Relaxed structures from a DFT study of these cases:
- W on Ga's site with added H near the interface of amorphous HfO2 on amorphous InGaZnO4
- W on Ga's site near the interface of amorphous HfO2 on amorphous InGaZnO4

They can include metastable forms and reference structures, such as a clean host or a free molecule. Learned potentials proposed many of the starting structures, and made any amorphous part.

A periodic cell (Ga19Hf40In20O160WZn20, charge +3), relaxed in r2SCAN:
260
Lattice="11 0 0 0 11 0 0 0 26.3517" pbc="T T T"
O 7.827 1.044 0.071
O 6.005 8.406 0.126
In 1.694 9.33 0.222
O 4.358 5.697 0.432
O 5.159 0.09 0.47
Ga 0.849 4.344 0.718
O 3.4 8.275 0.667
In 9.493 2.17 0.861
O 10.364 5.608 0.877
Zn 5.204 2.024 0.982
O 0.193 7.967 1.136
Zn 6.948 7.51 1.594
O 7.607 9.772 1.553
O 7.159 5.446 1.673
In 4.828 9.562 1.818
In 1.879 1.051 1.884
In 9.68 9.549 1.86
O 0.734 10.298 1.87
O 0.749 2.844 1.982
O 1.814 5.359 2.021
Zn 7.232 0.59 2.075
O 3.645 2.174 2.21
Ga 8.979 5.521 2.209
In 3.603 6.608 2.155
O 8.753 7.453 2.319
O 6.57 2.422 2.366
Ga 0.638 6.789 2.499
O 9.222 3.686 2.608
O 9.218 0.908 2.66
Zn 6.143 4.223 2.813
O 5.31 7.733 2.796
O 3.209 10.459 2.837
Zn 2.94 3.8 2.906
O 1.995 7.814 3.176
O 5.846 10.849 3.439
O 4.516 4.906 3.511
Ga 1.647 9.617 3.567
Zn 4.245 0.962 3.695
O 10.441 5.941 3.654
Zn 8.146 2.463 3.759
In 0.097 3.862 3.757
O 10.286 9.289 3.944
O 1.24 0.59 4.106
O 7.633 5.948 4.549
In 9.069 7.596 4.512
In 10.199 0.381 4.559
O 1.983 3.947 4.621
In 5.745 7.053 4.712
Ga 6.824 10.316 4.87
O 6.876 3.198 5.062
O 3.659 6.735 5.115
O 7.211 8.573 5.053
O 8.2 0.574 5.25
O 10.228 2.621 5.165
O 3.78 1.736 5.419
O 2.063 9.407 5.471
In 3.645 4.688 5.598
Ga 7.289 4.761 5.908
Zn 5.518 2.121 5.993
In 2.044 0.615 6.066
Ga 2.992 7.993 6.204
O 6.014 0.072 6.389
O 5.629 5.466 6.394
O 9.924 7.54 6.464
O 10.97 10.751 6.51
Zn 0.383 8.818 6.644
O 4.717 8.483 6.824
Ga 10.719 3.062 6.873
Ga 7.836 1.005 7.037
O 0.144 4.765 7.405
O 8.383 4.938 7.403
Ga 9.845 6.099 7.547
O 1.812 7.469 7.518
Ga 4.87 10.17 7.488
O 1.079 1.938 7.589
O 9.283 2.192 7.736
O 6.569 2.28 7.659
O 3.228 4.248 7.676
Zn 5.565 6.94 7.689
O 3.145 10.787 7.761
Zn 1.789 5.614 8.107
O 8.473 10.712 8.203
In 10.488 0.451 8.428
Zn 2.326 2.631 8.834
O 7.12 7.321 8.762
In 7.918 3.461 8.896
O 0.686 9.667 8.968
O 5.665 10.456 9.14
Ga 4.382 4.455 9.231
O 4.495 6.328 9.179
In 7.618 9.204 9.226
Zn 5.689 1.421 9.254
O 10.315 6.681 9.307
Ga 2.47 9.932 9.257
O 4.159 2.58 9.582
O 6.21 4.456 9.952
Ga 10.973 8.329 10.043
O 3.762 8.744 9.958
O 2.373 5.256 10.066
O 7.257 1.913 10.273
O 10.305 0.994 10.4
Ga 3.151 6.961 10.475
O 9.014 3.952 10.629
In 6.362 6.529 10.584
O 9.328 9.06 10.562
Ga 9.701 5.662 10.746
O 3.041 10.965 10.694
O 1.671 2.507 10.789
O 1.493 7.86 11.025
O 6.373 8.926 11.07
W 4.806 9.896 11.169
In 8.509 0.634 11.296
Zn 0.867 0.697 11.528
O 8.266 6.482 11.537
O 5.353 0.575 11.579
In 3.62 1.886 11.607
Ga 1.764 4.24 11.577
Zn 6.905 3.339 11.669
O 0.075 5.105 11.838
O 4.558 6.717 11.758
O 3.62 3.941 12.067
In 9.893 3.232 12.504
O 0.532 10.005 12.501
In 8.824 8.434 12.558
O 4.326 9.425 12.823
O 8.06 2.123 12.856
Ga 4.508 5.293 12.885
Ga 1.221 8.35 12.945
O 8.341 10.48 12.963
O 10.982 1.606 13.134
O 6.244 4.539 13.055
O 10.57 7.484 13.296
O 2.916 1.04 13.403
O 1.349 3.926 13.492
O 2.124 6.751 13.503
Zn 7.784 5.812 13.643
O 7.307 7.648 13.647
O 9.441 4.663 13.938
Zn 10.532 10.777 13.922
Hf 0.346 5.691 14.111
Zn 6.028 8.886 14.065
Hf 1.579 2.152 14.449
Zn 3.297 10.379 14.415
Hf 7.657 0.945 14.6
O 4.323 5.524 14.704
O 1.949 8.942 14.787
O 5.854 2.183 15.079
O 6.551 10.393 15.246
Hf 5.743 4.206 15.322
Hf 3.054 7.132 15.341
O 4.7 8.284 15.343
O 9.306 0.034 15.35
O 0.937 0.375 15.58
O 7.347 5.267 15.592
O 8.595 2.419 15.734
O 2.968 2.772 15.812
O 0.244 2.919 15.809
O 1.688 5.599 15.846
O 10.258 6.052 15.827
Hf 9.167 4.358 16.16
O 4.073 10.782 16.152
Hf 4.553 1.601 16.611
Hf 10.229 1.323 16.667
Hf 1.101 9.666 16.787
Hf 5.699 9.238 16.878
O 7.362 8.105 16.989
O 2.252 7.84 17.136
O 5.315 4.068 17.207
O 10.65 8.232 17.15
Hf 1.766 3.463 17.41
Hf 0.541 6.415 17.448
O 10.809 4.338 17.626
O 4.942 7.482 17.84
O 10.429 10.61 17.816
O 8.242 4.734 17.901
O 5.844 1.446 18.066
Hf 6.712 6.238 18.116
Hf 8.922 8.8 18.164
O 2.263 10.279 18.22
O 0.977 1.889 18.311
O 9.284 2.008 18.319
O 3.416 2.398 18.306
O 2.036 5.211 18.556
O 7.86 10.455 18.573
O 5.061 9.904 18.711
Hf 3.45 8.509 19.034
Hf 5.199 3.281 19.198
O 8.02 7.241 19.236
Hf 9.732 3.829 19.301
O 10.499 6.143 19.303
Hf 2.484 0.856 19.633
O 5.723 5.34 19.579
Hf 9.558 0.448 19.658
O 1.561 7.817 19.694
Hf 6.232 0.262 19.842
O 9.891 9.001 19.973
O 6.798 2.552 20.199
O 4.492 1.306 20.369
Hf 1.298 5.803 20.385
O 0.449 0.232 20.539
O 8.521 4.816 20.502
O 0.367 4.029 20.648
O 2.881 9.978 20.588
O 4.178 7.629 20.672
O 9.609 2.246 20.778
O 4.117 3.87 20.794
Hf 9.189 6.695 20.927
O 8.041 0.191 20.97
Hf 0.698 9.175 21.063
O 2.2 2.035 21.308
O 5.926 9.938 21.512
Hf 4.594 5.751 21.596
Hf 7.506 3.569 21.783
O 0.082 7.029 21.754
Hf 0.319 2.255 21.866
O 7.87 7.84 21.888
O 2.475 5.947 21.986
O 6.442 5.239 22.24
Hf 4.059 2.357 22.309
Hf 4.096 9.244 22.264
Hf 7.838 9.787 22.435
O 2.01 8.705 22.593
O 10.047 9.579 22.559
O 3.949 0.245 22.831
O 8.877 5.584 22.843
O 6.096 2.448 22.883
O 5.02 7.404 23.095
O 4.085 4.314 23.202
O 8.656 2.884 23.306
O 0.564 0.828 23.433
O 0.359 3.417 23.503
Hf 1.477 6.976 23.462
Hf 7.197 6.719 23.559
O 8.472 0.094 24.041
O 7.204 8.744 24.144
O 3.213 2.141 24.285
Hf 9.641 4.421 24.37
Hf 10.363 10.427 24.38
O 3.903 9.282 24.504
O 6.078 0.295 24.554
Hf 7.238 2.001 24.6
O 0.038 6.03 24.586
O 2.901 6.358 24.715
Hf 4.082 0.258 24.858
O 5.842 5.834 24.869
O 0.569 8.63 24.889
Hf 1.161 2.079 24.985
Hf 3.962 4.349 25.168
O 8.454 6.333 25.253
Hf 4.538 7.432 25.298
O 5.529 3.052 25.711
O 8.206 3.593 25.662
Hf 7.232 10.023 25.8
O 10.762 0.812 25.916
O 10.718 3.35 25.918
Hf 10.119 7.275 25.874
O 9.268 9.248 25.923
O 2.227 3.696 26.009
O 2.348 0.399 26.113
Zn 6.829 4.855 26.222

A periodic cell (Ga19Hf40In20O160WZn20, charge +3), relaxed in r2SCAN:
260
Lattice="11 0 0 0 11 0 0 0 26.3517" pbc="T T T"
O 7.868 1.102 0.075
O 6.018 8.474 0.117
In 1.688 9.414 0.248
O 4.346 5.758 0.398
O 5.187 0.153 0.464
O 3.402 8.351 0.642
Ga 0.841 4.393 0.731
O 10.353 5.64 0.827
In 9.531 2.186 0.892
Zn 5.198 2.072 0.989
O 0.195 7.995 1.168
O 7.16 5.487 1.625
Zn 6.933 7.533 1.571
O 7.626 9.825 1.556
In 4.863 9.622 1.812
In 1.882 1.12 1.915
In 9.681 9.535 1.908
O 0.733 10.344 1.905
O 0.721 2.884 1.984
O 1.804 5.416 2.041
Zn 7.248 0.624 2.131
In 3.586 6.681 2.094
O 3.65 2.268 2.248
Ga 8.983 5.553 2.162
O 6.581 2.456 2.345
O 8.715 7.459 2.349
O 9.223 3.732 2.577
Ga 0.651 6.86 2.569
O 9.21 0.967 2.732
Zn 6.141 4.245 2.733
O 5.289 7.776 2.766
O 3.24 10.567 2.768
Zn 2.988 3.91 2.95
O 2.032 7.878 3.198
O 4.585 5.022 3.486
O 5.847 10.877 3.475
Ga 1.765 9.699 3.588
Zn 4.258 1.035 3.726
O 10.437 5.97 3.661
Zn 8.193 2.502 3.761
In 0.08 3.883 3.773
O 10.198 9.249 3.977
O 1.236 0.601 4.141
In 10.194 0.328 4.61
O 1.976 3.99 4.627
O 7.586 5.821 4.572
In 5.679 6.855 4.604
In 8.991 7.555 4.556
Ga 6.741 10.198 4.913
O 6.909 2.995 5.111
O 7.077 8.434 5.057
O 10.132 2.662 5.154
O 3.656 6.678 5.207
O 8.198 0.336 5.342
O 2.381 9.533 5.397
O 3.76 1.801 5.474
In 3.559 4.643 5.749
Ga 7.237 4.592 5.902
In 2.085 0.552 6.13
Zn 5.532 1.965 6.06
Ga 2.998 8.018 6.21
O 5.558 5.214 6.435
O 5.911 10.906 6.442
O 0.018 10.674 6.519
O 9.743 7.515 6.562
Zn 0.245 8.763 6.846
Ga 10.598 3.103 6.876
Ga 7.855 0.827 7.085
O 4.661 8.325 7.067
O 8.373 4.685 7.362
O 1.693 7.505 7.381
O 0.998 1.939 7.471
O 0.026 4.786 7.514
Ga 9.61 6.06 7.633
Ga 4.808 10.036 7.639
O 6.588 2.073 7.714
Zn 5.568 6.734 7.654
O 9.287 2.066 7.762
O 3.089 4.445 7.858
O 3.104 10.668 7.937
Zn 1.624 5.78 8.234
O 8.544 10.611 8.298
In 10.573 0.457 8.477
O 7.351 6.972 8.487
Zn 2.173 2.829 8.632
In 7.909 3.269 8.92
O 0.516 9.512 8.857
In 7.651 8.92 8.953
O 5.859 10.286 9.175
Zn 5.597 1.31 9.274
O 4.026 2.438 9.323
O 4.612 6.207 9.325
Ga 4.391 4.295 9.391
O 10.199 6.657 9.403
Ga 2.302 9.861 9.453
O 6.239 4.255 9.905
Ga 10.781 8.338 10.084
O 2.062 5.949 10.214
O 3.741 8.889 10.173
O 7.156 1.797 10.37
In 6.517 6.274 10.417
O 10.143 1.014 10.495
O 1.479 2.965 10.465
Ga 3.442 7.101 10.545
O 1.947 0.236 10.552
O 8.972 3.856 10.639
O 6.342 8.347 10.64
O 9.108 9.067 10.583
Ga 9.691 5.552 10.815
O 4.808 0.521 11.092
In 8.374 0.342 11.179
O 1.228 8.447 11.19
In 3.11 1.805 11.251
W 5.34 9.808 11.254
O 3.731 4.065 11.403
Ga 1.775 4.512 11.395
O 8.241 6.347 11.602
Zn 0.448 0.154 11.663
Zn 6.852 3.082 11.745
O 0.017 4.946 11.904
O 4.708 6.696 11.95
O 6.936 10.233 12.16
In 9.936 2.964 12.337
In 8.75 8.35 12.586
Ga 4.516 5.041 12.73
O 4.429 9.371 12.745
O 10.478 9.797 12.803
O 8.197 1.706 12.946
O 6.211 4.319 13.016
Ga 0.885 8.324 13.013
O 0.241 1.564 13.113
O 10.407 7.196 13.237
O 3.053 1.061 13.259
O 1.759 3.963 13.322
O 1.941 6.719 13.425
Zn 7.8 5.648 13.536
Zn 5.505 7.81 13.534
O 7.325 7.573 13.769
O 9.46 4.436 13.891
Hf 0.315 5.5 14.041
Zn 3.313 10.336 14.199
Hf 1.857 2.257 14.345
Zn 10.645 10.974 14.25
O 4.213 5.509 14.496
O 1.829 8.986 14.563
Hf 7.649 1.213 14.913
O 5.898 2.365 15.223
Hf 2.896 7.12 15.186
O 4.647 8.144 15.209
O 7.219 5.227 15.429
O 9.231 0.16 15.481
Hf 5.5 4.293 15.468
O 1 0.406 15.601
O 3.298 2.817 15.75
O 0.549 2.941 15.715
O 10.264 6.089 15.738
O 1.709 5.521 15.82
O 6.38 10.922 15.82
O 8.734 2.576 15.883
O 3.815 10.629 16.036
Hf 9.02 4.553 16.151
Hf 4.694 1.326 16.591
Hf 5.63 9.203 16.709
Hf 10.396 1.502 16.772
Hf 1.124 9.73 16.808
O 2.176 7.869 16.975
O 7.323 8.183 16.978
O 10.624 8.285 17.141
Hf 1.892 3.536 17.308
O 5.34 4.515 17.38
Hf 0.511 6.44 17.378
O 10.762 4.316 17.524
O 10.502 10.71 17.815
O 8.166 4.903 17.888
O 4.89 7.563 17.883
O 5.935 1.644 18.087
O 1.026 1.986 18.228
O 3.48 2.4 18.231
Hf 6.604 6.328 18.222
Hf 8.904 8.873 18.153
O 2.26 10.325 18.263
O 9.325 2.055 18.382
O 2.026 5.255 18.487
O 5.075 10.088 18.512
O 7.929 10.548 18.635
Hf 3.493 8.625 19.06
Hf 5.205 3.361 19.201
O 10.528 6.18 19.243
Hf 9.788 3.896 19.297
O 8.028 7.349 19.25
Hf 2.537 0.935 19.634
Hf 9.588 0.495 19.695
O 5.727 5.483 19.749
O 1.617 7.892 19.655
Hf 6.289 0.365 19.807
O 9.93 9.08 19.95
O 6.808 2.664 20.223
O 4.526 1.386 20.348
Hf 1.337 5.878 20.337
O 0.502 0.301 20.534
O 8.546 4.886 20.462
O 0.41 4.101 20.619
O 2.966 10.079 20.587
O 4.215 7.744 20.684
O 9.659 2.326 20.797
O 4.109 3.933 20.788
Hf 9.21 6.761 20.899
O 8.057 0.305 21.006
Hf 0.718 9.247 21.043
O 2.235 2.098 21.305
O 5.958 10.003 21.456
Hf 4.626 5.828 21.618
O 0.111 7.096 21.698
Hf 7.561 3.66 21.804
Hf 0.358 2.33 21.882
O 2.497 6.022 21.947
O 7.922 7.903 21.898
Hf 4.101 2.432 22.312
O 6.468 5.295 22.288
Hf 4.138 9.329 22.265
Hf 7.856 9.857 22.431
O 10.081 9.651 22.54
O 2.035 8.78 22.566
O 4.002 0.332 22.831
O 8.902 5.605 22.812
O 6.139 2.53 22.894
O 5.048 7.479 23.089
O 4.104 4.381 23.196
O 8.716 2.925 23.305
O 0.587 0.893 23.437
Hf 1.502 7.045 23.433
O 0.408 3.491 23.509
Hf 7.236 6.783 23.565
O 8.503 0.151 24.041
O 7.214 8.822 24.132
O 3.237 2.216 24.288
Hf 9.671 4.481 24.374
Hf 10.39 10.48 24.381
O 3.933 9.362 24.488
O 6.109 0.363 24.555
Hf 7.29 2.055 24.594
O 0.067 6.099 24.554
O 2.92 6.427 24.678
Hf 4.114 0.331 24.865
O 5.868 5.925 24.871
O 0.603 8.695 24.894
Hf 1.186 2.129 24.998
Hf 3.955 4.405 25.164
O 8.498 6.412 25.216
Hf 4.555 7.504 25.277
O 8.209 3.668 25.628
O 5.527 3.127 25.727
Hf 7.264 10.089 25.804
O 10.798 0.838 25.924
O 10.724 3.374 25.917
Hf 10.158 7.333 25.863
O 9.289 9.292 25.92
O 2.226 3.762 26.02
O 2.376 0.478 26.126
Zn 6.798 4.868 26.196

A periodic cell (Ga19Hf40In20O160WZn20, charge +2, net moment 1 μB), relaxed in r2SCAN:
260
Lattice="11 0 0 0 11 0 0 0 26.3517" pbc="T T T"
O 7.823 1.04 0.064
O 6.007 8.393 0.123
In 1.7 9.316 0.219
O 4.351 5.694 0.434
O 5.155 0.083 0.461
Ga 0.844 4.34 0.719
O 3.404 8.264 0.67
In 9.486 2.17 0.866
O 10.351 5.594 0.876
Zn 5.212 2.019 0.993
O 0.199 7.957 1.127
O 7.592 9.769 1.547
Zn 6.951 7.505 1.604
O 7.153 5.433 1.701
In 4.831 9.558 1.817
In 1.871 1.045 1.882
In 9.676 9.572 1.852
O 0.738 10.288 1.854
O 0.746 2.844 1.982
O 1.813 5.358 2.012
Zn 7.241 0.59 2.075
O 3.641 2.163 2.198
Ga 8.975 5.514 2.22
In 3.613 6.595 2.18
O 8.765 7.457 2.301
O 6.589 2.417 2.365
Ga 0.639 6.783 2.491
O 9.249 0.859 2.618
O 9.214 3.669 2.628
O 5.319 7.736 2.801
O 3.204 10.447 2.827
Zn 2.935 3.781 2.907
Zn 6.169 4.211 2.901
O 1.989 7.812 3.167
O 5.834 10.853 3.423
O 4.497 4.891 3.502
O 10.437 5.936 3.644
Ga 1.637 9.614 3.565
Zn 4.228 0.949 3.693
Zn 8.139 2.451 3.798
In 0.098 3.861 3.766
O 10.301 9.299 3.931
O 1.241 0.599 4.087
O 7.637 5.993 4.547
In 9.088 7.613 4.505
In 10.202 0.386 4.555
O 1.983 3.96 4.617
In 5.757 7.135 4.748
Ga 6.825 10.361 4.859
O 6.807 3.286 5.015
O 7.247 8.628 5.023
O 3.66 6.771 5.07
O 8.171 0.68 5.177
O 10.222 2.615 5.165
O 3.771 1.734 5.402
O 2.061 9.417 5.461
In 3.647 4.737 5.583
Ga 7.276 4.814 5.91
Zn 5.494 2.156 5.993
In 2.037 0.627 6.061
Ga 2.999 8.009 6.192
O 6.014 0.103 6.375
O 5.638 5.56 6.396
O 9.955 7.539 6.443
O 10.985 10.777 6.496
Zn 0.388 8.839 6.673
O 4.739 8.51 6.775
Ga 10.714 3.054 6.878
Ga 7.839 1.031 7.012
O 0.159 4.766 7.341
O 8.378 4.967 7.397
Ga 9.865 6.098 7.525
O 1.828 7.467 7.5
Ga 4.886 10.185 7.486
O 1.075 1.942 7.596
O 6.57 2.308 7.631
O 3.246 4.27 7.643
O 9.269 2.208 7.744
Zn 5.619 7.018 7.723
O 3.15 10.796 7.737
O 8.512 10.631 7.996
Zn 1.789 5.613 8.088
In 10.456 0.443 8.436
Zn 2.313 2.648 8.839
O 7.131 7.458 8.813
In 7.898 3.5 8.903
O 0.685 9.638 8.932
Zn 5.667 1.454 9.234
Ga 4.369 4.498 9.226
O 4.487 6.375 9.152
Ga 2.459 9.97 9.237
O 5.614 10.499 9.157
O 10.384 6.621 9.279
In 7.665 9.345 9.354
O 4.142 2.611 9.572
O 6.199 4.519 9.934
O 3.736 8.772 9.941
O 2.405 5.24 10.041
Ga 0.032 8.269 10.026
O 7.188 2.011 10.281
O 10.251 0.954 10.419
Ga 3.169 6.967 10.46
O 9.106 3.932 10.568
In 6.383 6.574 10.585
O 9.419 8.928 10.611
Ga 9.738 5.651 10.738
O 2.951 10.988 10.706
O 1.648 2.519 10.787
O 1.525 7.82 11.04
O 6.289 8.908 11.141
In 8.368 0.55 11.242
W 4.757 9.896 11.182
Zn 0.845 0.659 11.501
O 5.325 0.572 11.593
In 3.596 1.887 11.597
Ga 1.773 4.242 11.57
O 8.284 6.418 11.554
Zn 6.825 3.31 11.698
O 4.562 6.708 11.751
O 0.106 5.114 11.852
O 3.631 3.943 12.051
In 9.865 3.17 12.443
O 0.605 10.001 12.548
In 8.864 8.397 12.586
O 8.036 2.068 12.846
O 4.239 9.429 12.833
Ga 4.5 5.294 12.888
Ga 1.244 8.331 12.96
O 8.461 10.461 13.025
O 0.001 1.6 13.139
O 6.229 4.513 13.071
O 10.602 7.46 13.334
O 2.956 1.065 13.431
O 1.397 3.918 13.497
O 2.148 6.737 13.526
Zn 7.805 5.774 13.601
O 7.297 7.619 13.617
O 9.47 4.608 13.916
Zn 10.458 10.77 13.859
Zn 6.016 8.86 14.04
Hf 0.362 5.654 14.101
Hf 1.582 2.142 14.443
Zn 3.264 10.376 14.406
Hf 7.684 0.916 14.611
O 4.329 5.51 14.713
O 1.953 8.921 14.831
O 5.865 2.178 15.122
O 6.551 10.369 15.23
Hf 5.752 4.202 15.334
O 4.715 8.251 15.341
O 9.326 0.012 15.392
Hf 3.058 7.114 15.363
O 7.378 5.236 15.548
O 0.963 0.378 15.615
O 8.618 2.397 15.734
O 2.988 2.771 15.82
O 0.261 2.92 15.818
O 10.27 6.027 15.817
O 1.702 5.571 15.87
Hf 9.178 4.338 16.144
O 4.077 10.749 16.148
Hf 4.54 1.566 16.602
Hf 10.256 1.311 16.671
Hf 1.101 9.654 16.787
Hf 5.7 9.217 16.864
O 7.358 8.083 16.988
O 10.641 8.219 17.15
O 5.38 4.176 17.249
O 2.249 7.823 17.16
Hf 1.775 3.467 17.404
Hf 0.534 6.402 17.444
O 10.815 4.33 17.634
O 4.932 7.469 17.844
O 10.438 10.601 17.839
O 8.248 4.727 17.89
O 5.84 1.457 18.063
Hf 6.684 6.208 18.12
Hf 8.915 8.782 18.166
O 2.271 10.273 18.22
O 0.996 1.887 18.319
O 9.296 2.002 18.323
O 3.431 2.409 18.302
O 2.039 5.207 18.567
O 7.859 10.444 18.573
O 5.066 9.897 18.702
Hf 3.443 8.508 19.034
Hf 5.201 3.286 19.195
O 8.011 7.225 19.234
Hf 9.723 3.828 19.296
O 10.498 6.139 19.303
Hf 2.481 0.856 19.628
O 5.721 5.355 19.623
Hf 9.553 0.446 19.655
O 1.559 7.816 19.709
Hf 6.226 0.255 19.833
O 9.882 8.968 19.983
O 6.797 2.557 20.199
O 4.489 1.299 20.366
Hf 1.293 5.798 20.387
O 0.44 0.225 20.541
O 8.515 4.817 20.501
O 2.877 9.977 20.592
O 0.36 4.025 20.65
O 4.173 7.632 20.678
O 9.598 2.245 20.784
O 4.117 3.863 20.796
Hf 9.183 6.7 20.92
O 8.033 0.185 20.966
Hf 0.691 9.17 21.067
O 2.196 2.029 21.308
O 5.92 9.933 21.51
Hf 4.595 5.749 21.598
Hf 7.508 3.568 21.787
O 0.076 7.022 21.761
Hf 0.312 2.254 21.864
O 7.861 7.833 21.891
O 2.472 5.942 21.987
Hf 4.057 2.351 22.308
O 6.438 5.229 22.255
Hf 4.091 9.238 22.264
Hf 7.831 9.783 22.434
O 2.006 8.7 22.596
O 10.04 9.574 22.559
O 3.945 0.239 22.831
O 8.872 5.576 22.845
O 6.093 2.443 22.88
O 5.019 7.397 23.099
O 4.081 4.308 23.204
O 8.649 2.882 23.316
O 0.558 0.823 23.43
O 0.351 3.413 23.503
Hf 1.47 6.971 23.463
Hf 7.193 6.712 23.565
O 8.468 0.089 24.037
O 7.201 8.741 24.143
O 3.208 2.136 24.282
Hf 9.631 4.423 24.38
Hf 10.357 10.423 24.381
O 6.073 0.293 24.548
O 3.898 9.276 24.508
Hf 7.23 2.001 24.604
O 0.033 6.026 24.593
O 2.896 6.351 24.714
Hf 4.077 0.254 24.858
O 5.84 5.826 24.878
O 0.562 8.625 24.887
Hf 1.154 2.074 24.982
Hf 3.956 4.345 25.17
O 8.45 6.327 25.254
Hf 4.534 7.423 25.308
O 5.522 3.045 25.714
O 8.194 3.595 25.671
Hf 7.223 10.02 25.799
O 10.755 0.808 25.911
O 10.711 3.343 25.919
Hf 10.112 7.273 25.881
O 9.263 9.248 25.924
O 2.219 3.692 26.004
O 2.342 0.394 26.105
Zn 6.806 4.845 26.252
